Relaxed point defects in Ba6SrZrB6O18 (R-3)

Each is one defect in a periodic cell, named by the atoms that it adds and removes. Nearby atoms may have rearranged, and its site needn't be the most stable one. Unless it was free, the lattice is the bulk crystal's, which may come from another functional.

One O vacancy (B12Ba12O35Sr2Zr2, charge +2), loosely relaxed in r2SCAN:
63
Lattice="6.4908 -3.7474 6.4178 -6.4908 -3.7474 6.4178 0 -7.4949 -6.4178" pbc="T T T"
B -0.51 -6.303 -4.144
B -1.435 -8.717 -4.042
O -0.602 -5.982 -2.81
O -1.276 -8.765 -2.681
O 1.61 -7.956 -2.733
Zr -0.016 -7.539 -1.469
O 1.232 -6.242 -0.474
O 0.447 -9.265 -0.448
Ba 3.153 -8.596 -0.384
O -1.721 -7.036 -0.425
Ba -2.493 -9.79 -0.169
Ba -0.684 -4.136 -0.236
B 0.547 -9.671 0.918
B -2.128 -6.811 0.916
B 1.645 -6.021 0.868
O 1.671 -10.351 1.311
O 1.729 -4.736 1.327
O -6.203 -9.444 1.404
O -3.285 -7.393 1.356
O 1.329 -1.468 1.54
O 1.988 -7.126 1.611
O -1.709 -2.279 1.603
O -0.518 -9.401 1.72
O -1.349 -5.977 1.675
O 5.12 -11.132 1.786
O -3.244 -11.311 1.969
B -4.412 -11.908 2.354
Ba -0.697 -11.66 3.019
Ba 3.769 -5.83 3.028
Ba -3.309 -4.828 2.983
Sr -0.039 -7.477 3.232
Ba -4.014 -8.975 3.449
Ba 0.625 -3.346 3.414
Ba 3.107 -10.156 3.621
B -6.056 -5.949 3.992
B 1.667 -13.46 4.065
B 4.384 -3.065 4.07
O 1.716 -12.17 4.522
O -4.974 -6.616 4.503
O 3.176 -3.59 4.473
O -1.976 -8.008 4.743
O 5.803 -5.698 4.739
O 1.248 -8.917 4.84
O 0.685 -5.611 4.771
O -4.458 -3.289 4.839
O -1.317 -13.569 4.902
O 3.271 -7.633 5.079
O -1.5 -4.627 5.056
O -1.726 -10.362 5.237
B -0.43 -5.337 5.529
B -1.648 -9.038 5.584
B 2.087 -8.117 5.578
Sr -6.359 -3.902 6.18
Ba -3.185 -6.422 6.634
Ba 0.697 -10.825 6.695
Ba 2.538 -5.197 6.672
O -1.265 -8.716 6.912
O 1.751 -7.882 6.926
O -0.426 -5.77 6.878
Zr -0.001 -7.472 8.002
O 0.455 -9.231 9.083
O -1.694 -6.995 9.152
O 1.255 -6.23 9.16

One O vacancy (B12Ba12O35Sr2Zr2, charge +1, atomic moments summing to 0.3 μB), loosely relaxed in r2SCAN:
63
Lattice="6.4908 -3.7474 6.4178 -6.4908 -3.7474 6.4178 0 -7.4949 -6.4178" pbc="T T T"
B -0.461 -6.247 -4.166
B -1.406 -8.68 -4.06
O -0.492 -5.998 -2.803
O -1.253 -8.754 -2.696
O 1.648 -7.992 -2.729
Zr 0.019 -7.548 -1.479
O 1.245 -6.215 -0.492
O 0.458 -9.283 -0.441
O -1.695 -7.041 -0.426
Ba 3.206 -8.596 -0.258
Ba -0.688 -4.142 -0.268
Ba -2.525 -9.756 -0.185
B 0.518 -9.683 0.926
B -2.125 -6.805 0.904
B 1.594 -5.989 0.866
O -3.29 -7.376 1.338
O 1.712 -4.699 1.306
O 1.614 -10.383 1.358
O -5.974 -9.578 1.434
O 1.34 -1.487 1.543
O 1.854 -7.087 1.636
O -1.691 -2.239 1.576
O -0.563 -9.393 1.705
O -1.355 -5.963 1.669
O 5.149 -11.099 1.782
O -3.222 -11.344 1.952
B -4.394 -11.925 2.353
Ba -0.685 -11.651 3.028
Ba 3.792 -5.912 2.964
Ba -3.321 -4.84 2.96
Sr -0.048 -7.487 3.235
Ba -4.004 -9.007 3.449
Ba 0.652 -3.339 3.428
Ba 3.167 -10.098 3.617
B -6.063 -5.952 3.978
B 1.656 -13.462 4.058
B 4.376 -3.074 4.089
O 1.718 -12.18 4.523
O -4.977 -6.617 4.487
O 3.182 -3.604 4.512
O -1.986 -7.958 4.741
O 5.797 -5.707 4.725
O 0.658 -5.608 4.779
O -4.47 -3.305 4.819
O -1.309 -13.569 4.903
O 1.228 -8.931 4.864
O 3.252 -7.646 5.109
O -1.521 -4.612 5.061
O -1.752 -10.319 5.18
B -0.453 -5.325 5.536
B -1.657 -9.007 5.56
B 2.064 -8.132 5.6
Sr -6.368 -3.919 6.189
Ba -3.194 -6.426 6.639
Ba 0.585 -10.9 6.729
Ba 2.537 -5.193 6.681
O -1.274 -8.696 6.89
O 1.728 -7.871 6.942
O -0.447 -5.756 6.885
Zr -0.026 -7.472 8.006
O 0.456 -9.215 9.078
O -1.711 -7.009 9.164
O 1.24 -6.228 9.153

One Ba vacancy (B12Ba11O36Sr2Zr2, charge -2), loosely relaxed in r2SCAN:
63
Lattice="6.4908 -3.7474 6.4178 -6.4908 -3.7474 6.4178 0 -7.4949 -6.4178" pbc="T T T"
O -0.41 -5.855 -2.787
O -1.241 -8.774 -2.742
O 1.708 -7.976 -2.748
Zr 0.015 -7.526 -1.607
O 0.43 -9.225 -0.476
O -1.67 -7.051 -0.474
O 1.292 -6.296 -0.52
Ba -0.667 -4.188 -0.325
Ba -2.587 -9.717 -0.243
Ba 3.225 -8.517 -0.206
Sr 6.456 -11.209 -0.002
B 0.478 -9.651 0.872
B -2.109 -6.828 0.858
B 1.625 -5.973 0.856
O 1.582 -4.646 1.185
O 1.545 -10.384 1.31
O -3.306 -7.363 1.262
O 1.346 -1.431 1.521
O 4.531 -11.719 1.551
O -5.709 -9.419 1.568
O -0.602 -9.347 1.663
O 5.024 -8.642 1.699
O 1.922 -7.019 1.656
O -1.334 -6.041 1.661
O -3.177 -11.345 1.925
O -1.737 -2.843 1.916
B -4.362 -11.895 2.331
B 6.103 -9.218 2.269
B -1.648 -1.544 2.343
Ba -0.599 -11.653 2.963
Ba -3.306 -4.855 2.953
Sr 0.1 -7.443 3.202
Ba 3.287 -10.053 3.418
Ba 0.714 -3.378 3.39
Ba -3.898 -9.022 3.484
B 1.63 -13.497 4.072
B -6.056 -5.894 4.113
B 4.347 -2.984 4.088
O 1.752 -12.203 4.516
O -4.994 -6.706 4.481
O 3.144 -3.407 4.568
O -1.902 -7.847 4.688
O 1.25 -9.025 4.798
O 0.551 -5.582 4.791
O -1.285 -13.477 4.874
O -4.565 -3.335 4.869
O 5.922 -5.573 4.968
O -1.728 -10.223 5.068
O -1.607 -4.59 5.165
O 3.298 -7.873 5.293
B -1.595 -8.922 5.486
B 2.058 -8.296 5.645
B -0.524 -5.313 5.6
Ba 2.692 -5.358 6.424
Ba 0.551 -10.834 6.712
Ba -3.231 -6.465 6.677
O -1.231 -8.651 6.811
O 1.596 -8.019 6.946
O -0.479 -5.761 6.933
Zr -0.106 -7.517 8.094
O 0.443 -9.156 9.205
O -1.763 -6.89 9.157
O 1.246 -6.256 9.157

One Ba vacancy (B12Ba11O36Sr2Zr2, charge -1, atomic moments summing to 0.9 μB), loosely relaxed in r2SCAN:
63
Lattice="6.4908 -3.7474 6.4178 -6.4908 -3.7474 6.4178 0 -7.4949 -6.4178" pbc="T T T"
O -1.247 -8.777 -2.752
O -0.412 -5.848 -2.77
O 1.704 -7.976 -2.743
Zr -0.005 -7.547 -1.626
O 0.438 -9.217 -0.479
O -1.666 -7.05 -0.471
O 1.29 -6.292 -0.51
Ba -0.718 -4.192 -0.333
Ba -2.6 -9.725 -0.217
Ba 3.237 -8.538 -0.215
Sr 6.47 -11.198 0.018
B 1.622 -5.947 0.817
B 0.478 -9.645 0.869
B -2.094 -6.827 0.865
O 1.605 -4.635 1.174
O 1.554 -10.363 1.306
O -3.287 -7.359 1.279
O 4.531 -11.722 1.539
O 1.336 -1.441 1.53
O -5.713 -9.42 1.58
O -0.599 -9.339 1.662
O 5.016 -8.664 1.703
O 1.935 -6.956 1.665
O -1.306 -6.035 1.654
O -3.181 -11.357 1.931
O -1.729 -2.844 1.904
B -4.368 -11.905 2.336
B 6.1 -9.224 2.283
B -1.647 -1.546 2.328
Ba -0.598 -11.64 2.959
Ba -3.282 -4.847 2.95
Sr 0.063 -7.459 3.226
Ba 3.283 -10.085 3.419
Ba 0.707 -3.372 3.404
Ba -3.882 -9.02 3.47
B 1.628 -13.511 4.077
B -6.051 -5.895 4.091
B 4.341 -3.005 4.075
O 1.745 -12.218 4.526
O -5.012 -6.702 4.51
O 3.141 -3.425 4.56
O -1.915 -7.847 4.698
O 1.247 -9.022 4.795
O 0.55 -5.589 4.777
O -1.297 -13.498 4.87
O 5.922 -5.566 4.94
O -4.566 -3.353 4.87
O -1.737 -10.222 5.08
O -1.595 -4.585 5.175
O 3.279 -7.846 5.27
B -1.603 -8.921 5.498
B 2.05 -8.288 5.639
B -0.512 -5.315 5.596
Ba 2.647 -5.336 6.451
Ba 0.569 -10.835 6.714
Ba -3.207 -6.408 6.671
O -1.226 -8.651 6.817
O 1.61 -8.021 6.949
O -0.453 -5.765 6.93
Zr -0.096 -7.513 8.086
O 0.456 -9.182 9.192
O -1.763 -6.908 9.153
O 1.245 -6.264 9.16

One Sr vacancy (B12Ba12O36SrZr2, charge -2), loosely relaxed in r2SCAN:
63
Lattice="6.4908 -3.7474 6.4178 -6.4908 -3.7474 6.4178 0 -7.4949 -6.4178" pbc="T T T"
O -1.219 -8.763 -2.711
O 1.706 -7.916 -2.71
O -0.488 -5.803 -2.709
Zr -0.001 -7.495 -1.616
O 0.445 -9.2 -0.471
O -1.7 -7.029 -0.472
O 1.254 -6.256 -0.472
Ba -2.659 -9.712 -0.206
Ba 3.251 -8.684 -0.197
Ba -0.6 -4.091 -0.197
B 0.458 -9.642 0.867
B -2.088 -6.817 0.866
B 1.63 -6.024 0.866
O 1.509 -10.403 1.303
O -3.274 -7.346 1.301
O 1.765 -4.733 1.3
O 4.351 -11.66 1.691
O -0.622 -9.337 1.656
O -5.783 -9.186 1.691
O 1.904 -7.111 1.656
O -1.284 -6.036 1.656
O 1.432 -1.645 1.692
O -3.211 -11.349 1.92
O 4.942 -8.35 1.92
O -1.732 -2.788 1.918
B -4.364 -11.957 2.374
B 6.045 -9.046 2.373
B -1.681 -1.485 2.373
Ba -0.638 -11.658 2.934
Ba 3.919 -5.969 2.932
Ba -3.282 -4.862 2.927
Sr -0.003 -7.494 3.206
Ba 3.282 -10.129 3.478
Ba -3.921 -9.02 3.479
Ba 0.636 -3.336 3.485
B 1.683 -13.503 4.042
B -6.047 -5.944 4.04
B 4.363 -3.034 4.038
O 1.732 -12.199 4.495
O -4.945 -6.64 4.495
O 3.209 -3.641 4.492
O -1.433 -13.345 4.72
O 5.782 -5.805 4.723
O -4.35 -3.329 4.722
O 1.284 -8.953 4.756
O -1.907 -7.878 4.756
O 0.62 -5.654 4.756
O -1.768 -10.257 5.11
O 3.274 -7.644 5.11
O -1.51 -4.586 5.11
B -1.633 -8.966 5.545
B 2.089 -8.172 5.546
B -0.459 -5.347 5.546
Ba 0.599 -10.906 6.614
Ba -3.245 -6.305 6.615
Ba 2.649 -5.274 6.611
O -1.256 -8.735 6.883
O 1.699 -7.961 6.884
O -0.447 -5.789 6.884
Zr 0 -7.494 8.028
O 0.487 -9.186 9.122
O -1.708 -7.075 9.123
O 1.22 -6.226 9.126

One Sr vacancy (B12Ba12O36SrZr2, charge -1, atomic moments summing to 0.9 μB), loosely relaxed in r2SCAN:
63
Lattice="6.4908 -3.7474 6.4178 -6.4908 -3.7474 6.4178 0 -7.4949 -6.4178" pbc="T T T"
O -1.211 -8.772 -2.714
O 1.721 -7.899 -2.708
O -0.497 -5.803 -2.708
Zr 0.002 -7.496 -1.612
O 0.452 -9.202 -0.474
O -1.701 -7.038 -0.474
O 1.247 -6.251 -0.473
Ba -2.644 -9.729 -0.2
Ba 3.254 -8.669 -0.203
Ba -0.609 -4.101 -0.207
B 0.465 -9.64 0.864
B -2.09 -6.825 0.863
B 1.625 -6.019 0.862
O 1.516 -10.394 1.307
O -3.271 -7.352 1.307
O 1.757 -4.732 1.307
O -0.62 -9.336 1.649
O 1.903 -7.109 1.65
O 4.365 -11.663 1.693
O -5.798 -9.196 1.691
O -1.286 -6.038 1.651
O 1.434 -1.629 1.703
O -3.206 -11.346 1.918
O 4.939 -8.358 1.915
O -1.728 -2.787 1.915
B -4.355 -11.941 2.386
B 6.032 -9.051 2.382
B -1.671 -1.492 2.377
Ba -0.647 -11.639 2.932
Ba 3.91 -5.993 2.924
Ba -3.27 -4.865 2.933
Sr 0 -7.495 3.205
Ba 3.275 -10.125 3.473
Ba -3.92 -9.005 3.483
Ba 0.63 -3.344 3.476
B 1.669 -13.498 4.036
B -6.033 -5.936 4.03
B 4.358 -3.046 4.025
O 1.726 -12.204 4.5
O -4.94 -6.63 4.495
O 3.209 -3.641 4.491
O -1.43 -13.357 4.706
O 5.795 -5.793 4.72
O -4.366 -3.327 4.722
O 1.281 -8.953 4.764
O -1.904 -7.879 4.763
O 0.617 -5.655 4.765
O -1.757 -10.255 5.108
O 3.268 -7.639 5.106
O -1.519 -4.598 5.109
B 2.087 -8.166 5.549
B -1.624 -8.968 5.551
B -0.468 -5.352 5.552
Ba 0.617 -10.891 6.626
Ba -3.258 -6.323 6.611
Ba 2.644 -5.264 6.619
O -1.246 -8.738 6.887
O 1.698 -7.953 6.886
O -0.455 -5.792 6.889
Zr 0.002 -7.495 8.025
O 0.496 -9.185 9.12
O -1.72 -7.091 9.119
O 1.209 -6.217 9.127

One Zr vacancy (B12Ba12O36Sr2Zr, charge -4), relaxed in r2SCAN:
63
Lattice="6.4908 -3.7474 6.4178 -6.4908 -3.7474 6.4178 0 -7.4949 -6.4178" pbc="T T T"
Sr 0.002 -7.493 -6.342
O -1.775 -9.104 -2.792
O 2.293 -8.223 -2.795
O -0.51 -5.142 -2.793
O 0.511 -9.838 -0.415
O -2.291 -6.758 -0.413
O 1.778 -5.878 -0.416
Ba -2.335 -9.586 -0.302
Ba 2.986 -8.464 -0.303
Ba -0.644 -4.417 -0.3
B 0.545 -9.893 0.952
B -2.354 -6.762 0.954
B 1.808 -5.818 0.951
O 4.564 -11.745 1.511
O -5.964 -9.316 1.513
O 1.403 -1.414 1.512
O -3.09 -11.337 1.612
O 1.617 -10.485 1.589
O 4.874 -8.246 1.619
O -3.401 -7.394 1.594
O 1.786 -4.595 1.591
O -1.786 -2.893 1.62
O -0.527 -9.414 1.697
O 1.928 -6.984 1.697
O -1.402 -6.073 1.697
B -4.136 -11.968 2.256
B 5.946 -8.837 2.258
B -1.806 -1.669 2.258
Ba -0.755 -11.672 3.014
Ba 4.004 -6.045 3.017
Ba -3.243 -4.748 3.016
Sr -0.002 -7.492 3.134
Ba 3.509 -10.263 3.507
Ba -4.153 -9.143 3.522
Ba 0.648 -3.067 3.51
B 1.603 -13.472 4.114
B -5.98 -5.886 4.115
B 4.38 -3.116 4.115
O 1.6 -12.17 4.505
O -4.851 -6.535 4.508
O 3.253 -3.767 4.51
O 1.38 -8.931 4.704
O -1.936 -7.967 4.702
O 0.562 -5.577 4.704
O -1.377 -13.547 4.924
O 5.932 -5.658 4.925
O -4.551 -3.269 4.925
O -1.596 -10.31 5.119
O 3.239 -7.468 5.119
O -1.636 -4.699 5.119
B -1.601 -9.008 5.512
B 2.113 -8.119 5.514
B -0.509 -5.349 5.513
Ba 0.75 -10.802 6.619
Ba -3.245 -6.491 6.608
Ba 2.494 -5.186 6.613
O -1.249 -8.702 6.865
O 1.672 -7.968 6.867
O -0.423 -5.808 6.866
Zr -0.001 -7.493 8.023
O 0.425 -9.176 9.179
O -1.671 -7.015 9.179
O 1.25 -6.283 9.179

One Zr vacancy (B12Ba12O36Sr2Zr, charge -3, atomic moments summing to 0.9 μB), loosely relaxed in r2SCAN:
63
Lattice="6.4908 -3.7474 6.4178 -6.4908 -3.7474 6.4178 0 -7.4949 -6.4178" pbc="T T T"
Sr 0.008 -7.487 -6.368
O -1.745 -9.072 -2.795
O 2.282 -8.22 -2.794
O -0.507 -5.156 -2.792
O 0.508 -9.821 -0.416
O -2.281 -6.762 -0.415
O 1.747 -5.91 -0.412
Ba -2.349 -9.593 -0.3
Ba 3.004 -8.48 -0.307
Ba -0.652 -4.408 -0.301
B 0.543 -9.878 0.948
B -2.342 -6.766 0.95
B 1.792 -5.836 0.951
O 4.565 -11.747 1.5
O -5.968 -9.315 1.51
O 1.404 -1.412 1.51
O -3.104 -11.323 1.625
O 1.626 -10.461 1.571
O 4.865 -8.27 1.637
O -3.386 -7.407 1.582
O 1.762 -4.603 1.564
O -1.761 -2.885 1.648
O -0.521 -9.415 1.7
O 1.928 -6.984 1.71
O -1.402 -6.076 1.699
B -4.148 -11.964 2.259
B 5.949 -8.85 2.262
B -1.79 -1.651 2.26
Ba -0.756 -11.679 3.026
Ba 4.014 -6.039 3.012
Ba -3.264 -4.761 3.016
Sr -0.01 -7.495 3.162
Ba 3.492 -10.251 3.515
Ba -4.136 -9.132 3.513
Ba 0.656 -3.078 3.511
B 1.608 -13.464 4.105
B -5.979 -5.896 4.112
B 4.373 -3.115 4.107
O 1.61 -12.162 4.497
O -4.852 -6.55 4.505
O 3.244 -3.765 4.501
O 1.387 -8.931 4.708
O -1.946 -7.972 4.71
O 0.559 -5.567 4.706
O -1.384 -13.547 4.92
O 5.933 -5.669 4.924
O -4.542 -3.262 4.916
O -1.608 -10.315 5.128
O 3.249 -7.47 5.127
O -1.636 -4.685 5.124
B -1.607 -9.013 5.521
B 2.12 -8.12 5.521
B -0.51 -5.339 5.518
Ba 0.751 -10.797 6.606
Ba -3.223 -6.482 6.608
Ba 2.484 -5.193 6.613
O -1.25 -8.706 6.871
O 1.677 -7.969 6.872
O -0.422 -5.803 6.867
Zr -0.001 -7.494 8.022
O 0.424 -9.18 9.18
O -1.675 -7.014 9.174
O 1.251 -6.279 9.173

One B vacancy (B11Ba12O36Sr2Zr2, charge -3), loosely relaxed in r2SCAN:
63
Lattice="6.4908 -3.7474 6.4178 -6.4908 -3.7474 6.4178 0 -7.4949 -6.4178" pbc="T T T"
O 1.623 -7.936 -2.765
O -1.316 -8.69 -2.742
O -0.403 -5.715 -2.406
Zr -0.08 -7.423 -1.602
O 0.437 -9.265 -0.505
O 1.312 -6.301 -0.388
Ba 3.169 -8.501 -0.336
O -1.719 -7.08 -0.337
Ba -0.588 -4.146 -0.232
Ba -2.8 -9.676 -0.084
Sr -6.458 -11.098 0.11
B 0.464 -9.697 0.819
B -2.073 -6.758 0.973
B 1.61 -6.038 0.955
O -5.056 -9.528 1.126
O 1.528 -10.453 1.262
O 1.769 -4.729 1.358
O 4.531 -11.692 1.507
O -3.267 -7.182 1.479
O -0.601 -9.396 1.643
O 4.706 -8.065 1.574
O 1.292 -1.51 1.553
O -1.215 -5.963 1.709
O 1.825 -7.1 1.787
O -3.096 -11.665 2.025
O -1.786 -2.8 1.955
B -4.382 -11.983 2.364
B -1.682 -1.489 2.353
Ba 3.979 -6.06 2.904
Ba -0.561 -11.654 2.981
Ba -3.265 -4.871 3.003
Ba 3.546 -9.832 3.191
Sr -0.05 -7.565 3.245
Ba -4.207 -8.964 3.407
Ba 0.591 -3.301 3.503
B 1.643 -13.541 4.022
B -6.05 -5.841 4.136
B 4.389 -3.086 4.062
O 1.721 -12.256 4.448
O 3.185 -3.598 4.469
O -4.984 -6.571 4.593
O 1.387 -9.014 4.712
O -2.027 -7.883 4.722
O -1.324 -13.523 4.848
O 0.572 -5.627 4.752
O -4.575 -3.403 4.784
O 5.842 -5.556 4.905
O -1.702 -10.243 5.026
O 3.311 -7.626 5.145
O -1.577 -4.613 5.155
B -1.668 -8.963 5.486
B 2.133 -8.23 5.532
B -0.499 -5.346 5.562
Ba 2.575 -5.278 6.609
Ba -3.214 -6.406 6.704
Ba 0.489 -11.074 6.79
O -1.278 -8.686 6.826
O 1.687 -8.003 6.859
O -0.434 -5.802 6.898
Zr 0.013 -7.539 7.995
O 1.292 -6.296 9.077
O 0.427 -9.199 9.186
O -1.66 -7.083 9.155

One B vacancy (B11Ba12O36Sr2Zr2, charge -2, atomic moments summing to 0.8 μB), loosely relaxed in r2SCAN:
63
Lattice="6.4908 -3.7474 6.4178 -6.4908 -3.7474 6.4178 0 -7.4949 -6.4178" pbc="T T T"
O -1.324 -8.688 -2.743
O 1.635 -7.953 -2.745
O -0.456 -5.726 -2.469
Zr -0.086 -7.414 -1.616
O 0.427 -9.258 -0.509
Ba 3.111 -8.573 -0.374
O -1.734 -7.057 -0.368
O 1.291 -6.306 -0.399
Ba -0.595 -4.149 -0.232
Ba -2.783 -9.68 -0.071
Sr -6.456 -11.105 0.102
B 0.457 -9.684 0.82
B 1.65 -6.056 0.932
B -2.075 -6.75 0.953
O -5.113 -9.465 1.1
O 1.531 -10.429 1.265
O 1.781 -4.758 1.37
O 4.525 -11.675 1.512
O -3.272 -7.164 1.459
O -0.604 -9.385 1.646
O 4.814 -8.183 1.642
O 1.297 -1.506 1.561
O 1.943 -7.137 1.732
O -1.212 -5.971 1.696
O -1.78 -2.79 1.941
O -3.11 -11.625 2.015
B -1.681 -1.481 2.344
B -4.38 -11.984 2.372
Ba -0.6 -11.64 2.962
Ba 3.935 -5.969 2.99
Ba -3.269 -4.859 3
Sr -0.025 -7.55 3.225
Ba 3.406 -10.006 3.33
Ba -4.195 -8.957 3.394
Ba 0.573 -3.306 3.498
B 1.663 -13.506 3.998
B -6.048 -5.841 4.139
B 4.392 -3.075 4.072
O 1.788 -12.205 4.393
O 3.19 -3.603 4.479
O -4.979 -6.567 4.594
O 1.364 -9.004 4.734
O -1.991 -7.943 4.726
O 0.581 -5.626 4.746
O -4.573 -3.354 4.779
O -1.332 -13.508 4.861
O 5.845 -5.555 4.912
O -1.721 -10.307 5.113
O 3.29 -7.608 5.131
O -1.574 -4.621 5.143
B -1.667 -9.008 5.523
B 2.121 -8.205 5.54
B -0.497 -5.354 5.551
Ba 2.543 -5.273 6.643
Ba 0.644 -10.973 6.693
Ba -3.208 -6.42 6.696
O -1.289 -8.717 6.867
O 1.692 -8.001 6.872
O -0.44 -5.821 6.884
Zr 0.004 -7.538 7.998
O 1.274 -6.274 9.07
O 0.417 -9.199 9.19
O -1.662 -7.063 9.167

One interstitial O atom (B12Ba12O37Sr2Zr2, charge -2), relaxed in r2SCAN:
65
Lattice="6.4908 -3.7474 6.4178 -6.4908 -3.7474 6.4178 0 -7.4949 -6.4178" pbc="T T T"
O 1.547 -7.756 -2.752
O -1.313 -8.713 -2.709
O -0.539 -5.69 -2.724
Zr -0.034 -7.439 -1.634
O 0.386 -9.162 -0.478
O -1.782 -6.951 -0.493
Ba 3.167 -8.584 -0.36
O 1.19 -6.236 -0.424
Ba -2.56 -9.715 -0.227
Ba -0.654 -4.163 -0.17
B 0.47 -9.649 0.851
B -2.16 -6.811 0.852
B 1.609 -6.026 0.907
O 1.559 -10.396 1.212
O -3.328 -7.382 1.285
O 1.739 -4.738 1.353
O 4.547 -11.705 1.547
O -5.968 -9.307 1.546
O 1.398 -1.45 1.575
O -0.58 -9.389 1.688
O 1.911 -7.115 1.676
O -1.36 -6.058 1.676
O -3.265 -11.103 1.873
O 4.832 -8.371 1.864
O -1.719 -2.822 1.965
B 5.93 -9.043 2.329
B -1.641 -1.515 2.369
B -4.152 -12.057 2.487
Ba -0.845 -11.758 2.932
Ba 3.946 -6.006 3.022
Ba -3.256 -4.864 3.042
Sr -0.017 -7.504 3.214
O 3.233 -1.884 3.21
Ba 3.23 -10.147 3.39
Ba -3.978 -8.998 3.406
Ba 0.815 -3.255 3.488
B 4.123 -2.952 3.935
B 1.613 -13.494 4.054
B -5.959 -5.968 4.094
O 1.689 -12.187 4.456
O 3.234 -3.905 4.549
O -4.863 -6.642 4.562
O 1.333 -8.949 4.747
O -1.941 -7.902 4.749
O 0.551 -5.62 4.736
O -1.424 -13.564 4.847
O 5.938 -5.704 4.875
O -4.573 -3.304 4.875
O -1.768 -10.28 5.074
O 3.302 -7.628 5.14
O -1.589 -4.615 5.212
B -1.638 -8.991 5.517
B 2.134 -8.199 5.572
B -0.499 -5.362 5.572
Sr 6.479 -3.76 6.42
Ba 0.628 -10.846 6.594
Ba 2.534 -5.297 6.643
O -1.218 -8.778 6.848
Ba -3.199 -6.43 6.778
O 1.756 -8.059 6.917
O -0.414 -5.85 6.901
Zr 0.005 -7.571 8.057
O 0.513 -9.32 9.147
O 1.283 -6.297 9.132
O -1.577 -7.258 9.175

One interstitial O atom (B12Ba12O37Sr2Zr2, charge -1, atomic moments summing to 0.9 μB), loosely relaxed in r2SCAN:
65
Lattice="6.4908 -3.7474 6.4178 -6.4908 -3.7474 6.4178 0 -7.4949 -6.4178" pbc="T T T"
O 1.513 -7.767 -2.771
O -1.341 -8.707 -2.709
O -0.537 -5.694 -2.728
Zr -0.064 -7.433 -1.622
O 0.381 -9.17 -0.496
O -1.789 -6.956 -0.477
Ba 3.182 -8.584 -0.361
O 1.188 -6.239 -0.432
Ba -2.572 -9.708 -0.229
Ba -0.67 -4.152 -0.188
B 0.454 -9.649 0.833
B -2.154 -6.809 0.875
B 1.601 -6.033 0.904
O 1.527 -10.412 1.213
O -3.31 -7.395 1.32
O 1.726 -4.748 1.365
O 4.537 -11.689 1.537
O -5.923 -9.335 1.559
O 1.323 -1.479 1.581
O -0.603 -9.38 1.663
O 1.91 -7.131 1.659
O -1.349 -6.041 1.68
O 4.885 -8.357 1.838
O -3.242 -11.258 1.918
O -1.75 -2.809 1.963
B 5.962 -9.051 2.324
B -1.667 -1.5 2.364
B -4.29 -12.067 2.478
Ba -0.687 -11.705 2.944
Ba 3.943 -6.024 2.978
Ba -3.27 -4.885 3.048
Sr -0.018 -7.507 3.213
O 3.232 -1.886 3.209
Ba 3.241 -10.124 3.37
Ba -3.969 -8.992 3.45
Ba 0.658 -3.303 3.477
B 4.261 -2.945 3.944
B 1.64 -13.511 4.058
B -5.99 -5.959 4.099
O 1.723 -12.202 4.457
O 3.211 -3.753 4.505
O -4.913 -6.654 4.585
O 1.321 -8.967 4.743
O -1.352 -13.531 4.84
O -1.94 -7.881 4.768
O 0.572 -5.629 4.759
O 5.896 -5.673 4.864
O -4.563 -3.321 4.885
O -1.754 -10.264 5.063
O 3.282 -7.615 5.104
O -1.558 -4.6 5.21
B -1.63 -8.98 5.523
B 2.125 -8.2 5.549
B -0.484 -5.362 5.591
Sr 6.476 -3.755 6.419
Ba 0.644 -10.861 6.608
Ba 2.538 -5.306 6.656
Ba -3.208 -6.43 6.783
O -1.216 -8.775 6.86
O 1.76 -8.055 6.902
O -0.412 -5.842 6.92
Zr 0.038 -7.575 8.044
O 1.314 -6.305 9.131
O 0.51 -9.315 9.151
O -1.54 -7.247 9.196

One interstitial Ba atom (B12Ba13O36Sr2Zr2, charge +2), loosely relaxed in r2SCAN:
65
Lattice="6.4908 -3.7474 6.4178 -6.4908 -3.7474 6.4178 0 -7.4949 -6.4178" pbc="T T T"
B -1.743 -8.914 -3.902
O 1.899 -7.88 -2.768
O -0.982 -8.922 -2.715
O -0.334 -5.887 -2.723
Zr 0.162 -7.564 -1.612
Ba -0.635 -4.348 -0.61
O 0.792 -9.226 -0.517
O -1.583 -7.102 -0.544
O 1.359 -6.268 -0.453
Ba -2.572 -9.767 -0.417
Ba 3.471 -8.415 0
Sr -0.035 -0.074 0.102
B -2.121 -6.886 0.737
B 0.606 -9.603 0.839
B 1.674 -5.953 0.886
O -3.327 -7.398 1.092
O 1.687 -4.637 1.301
O 1.596 -10.326 1.44
O -5.897 -9.372 1.532
O -0.564 -9.27 1.469
O -1.403 -6.053 1.575
O -3.217 -11.309 1.709
O 1.974 -6.985 1.738
O 1.36 -1.547 1.651
O 4.607 -11.544 1.768
O 5.028 -8.238 2.126
O -2.363 -2.599 2.146
B -4.327 -11.859 2.262
B 6.078 -9.085 2.397
Ba -0.489 -4.066 2.72
Ba -3.652 -4.968 2.797
Ba -0.634 -11.549 2.857
Ba 3.971 -5.966 3.118
Sr 0.011 -7.59 3.174
Ba -3.825 -8.999 3.301
Ba 3.285 -10.104 3.567
Ba 2.069 -2.995 3.859
B 1.585 -13.558 4.047
B -6.08 -5.941 4.026
O -4.998 -6.743 4.292
O 1.902 -12.273 4.414
O -1.9 -7.844 4.702
O 1.269 -8.924 4.756
O 0.695 -5.259 4.755
O -4.648 -3.422 4.824
O -0.876 -13.183 4.931
O 5.932 -5.711 4.948
O -1.627 -4.695 4.988
O -1.713 -10.203 5.096
O 3.24 -7.626 5.24
O 4.02 -3.65 5.167
B -1.684 -8.908 5.537
B -0.473 -5.234 5.505
B 2.023 -8.148 5.596
Ba -3.313 -6.32 6.425
Ba 0.606 -10.946 6.511
O -0.475 -5.743 6.816
O -1.491 -8.639 6.921
O 1.528 -7.947 6.903
Ba 2.52 -5.214 6.872
Zr -0.169 -7.437 7.99
O 0.234 -9.162 9.142
O 1.091 -6.296 9.154
O -1.729 -6.856 9.376
B -1.621 -6.663 10.781
